Relaxed structures: In0.25Al0.75As0.4375Sb0.5625/InP on In0.5Al0.5As(001)

Each layer is strained to the substrate's lattice, and an alloy is one quasirandom cell.

Bulk In0.25Al0.75As0.4375Sb0.5625, strained in its (001) plane (12 Al, 7 As, 4 In and 9 Sb atoms), relaxed in r2SCAN+rVV10:
32
Lattice="8.3099 0 0 0 8.3099 0 0 0 12.3822" pbc="T T T"
Al 4.271 4.181 0.649
Al 8.179 4.189 0.829
Al 4.187 8.276 0.753
Al 0.002 8.271 0.934
Sb 2.118 4.207 2.219
As 6.171 4.234 2.221
As 2.129 8.239 2.182
As 6.207 8.222 2.199
Al 6.222 6.243 3.635
In 6.181 2.058 3.734
Al 2.076 6.36 3.745
In 2.154 1.952 3.856
Sb 8.255 6.283 5.331
Sb 4.197 6.36 5.263
As 4.213 1.935 5.435
Sb 8.277 2.054 5.548
In 4.173 4.106 6.836
Al 4.28 0.049 6.967
Al 8.278 4.229 6.997
Al 8.156 8.261 7.112
Sb 2.119 8.232 8.475
As 6.158 0 8.576
Sb 2.051 4.249 8.567
Sb 6.245 4.15 8.655
Al 6.132 1.945 10.115
Al 6.119 6.358 10.093
In 2.16 2.059 10.219
Al 2.214 6.267 10.206
As 4.205 6.269 11.649
Sb 8.289 6.278 11.616
As 4.286 2.037 11.749
Sb 8.186 2.03 11.748

A superlattice of the two layers (18 Al, 11 As, 30 In, 24 P and 13 Sb atoms), relaxed in r2SCAN:
96
Lattice="8.3099 0 0 0 8.3099 0 0 0 36.2556" pbc="T T T"
Al 4.227 4.168 0.748
Al 8.234 4.151 0.753
Al 4.159 8.279 0.796
Al 8.307 8.295 0.778
As 2.066 8.241 2.147
As 6.246 8.242 2.131
As 6.229 4.211 2.17
Sb 2.078 4.204 2.271
Al 6.258 6.246 3.56
In 6.214 2.054 3.7
Al 2.041 6.383 3.733
In 2.124 1.926 3.85
Sb 4.213 6.365 5.188
Sb 8.238 6.29 5.323
As 4.221 1.928 5.383
Sb 8.269 2.053 5.558
In 4.177 4.11 6.78
Al 4.285 0.042 6.919
Al 8.276 4.237 6.985
Al 8.148 8.258 7.103
Sb 2.125 8.231 8.44
As 6.148 0 8.547
Sb 2.062 4.254 8.537
Sb 6.236 4.154 8.627
Al 6.132 1.944 10.083
Al 6.119 6.365 10.064
In 2.156 2.058 10.19
Al 2.212 6.273 10.178
As 4.207 6.28 11.612
Sb 8.284 6.295 11.598
As 4.29 2.036 11.712
Sb 8.179 2.018 11.731
Al 4.282 4.187 12.975
Al 4.189 8.279 13.105
Al 8.16 4.192 13.173
Al 8.306 8.273 13.331
Sb 2.126 4.214 14.508
As 6.156 4.246 14.575
As 6.177 8.224 14.595
As 2.154 8.252 14.554
Al 6.192 6.234 16.03
In 6.13 2.081 16.114
Al 2.111 6.331 16.067
In 2.205 2.004 16.191
Sb 8.298 6.251 17.607
Sb 4.162 6.248 17.677
Sb 8.3 2.07 17.805
As 4.19 2.062 17.861
In 4.152 4.124 19.449
In 4.175 0.029 19.481
In 0.009 4.217 19.504
In 8.29 8.257 19.529
P 2.095 4.165 20.965
P 6.222 4.168 20.957
P 2.089 8.301 20.963
P 6.221 8.3 21
In 2.074 2.077 22.441
In 6.239 2.09 22.447
In 2.099 6.234 22.459
In 6.215 6.222 22.47
P 0.003 2.08 23.929
P 4.155 2.08 23.923
P 0.004 6.229 23.922
P 4.154 6.23 23.958
In 4.157 0.009 25.416
In 4.154 4.146 25.42
In 0.002 4.157 25.409
In 0.001 8.307 25.404
P 2.076 0 26.89
P 6.237 -0.001 26.891
P 2.075 4.153 26.892
P 6.236 4.153 26.893
In 2.076 2.077 28.367
In 6.236 2.075 28.372
In 2.077 6.23 28.368
In 6.234 6.231 28.373
P 0.004 2.077 29.849
P 4.153 2.076 29.845
P 0.004 6.227 29.854
P 4.153 6.228 29.851
In 0.011 0 31.325
In 4.144 -0.001 31.323
In 0.001 4.148 31.334
In 4.156 4.148 31.33
P 2.078 0.003 32.821
P 6.232 0.001 32.781
P 2.08 4.142 32.815
P 6.232 4.142 32.813
In 2.081 2.077 34.313
In 6.229 2.053 34.283
In 2.076 6.223 34.285
In 6.237 6.243 34.257
P 4.169 2.059 35.813
P 8.296 2.062 35.795
P 4.169 6.236 35.762
P 8.299 6.229 35.771
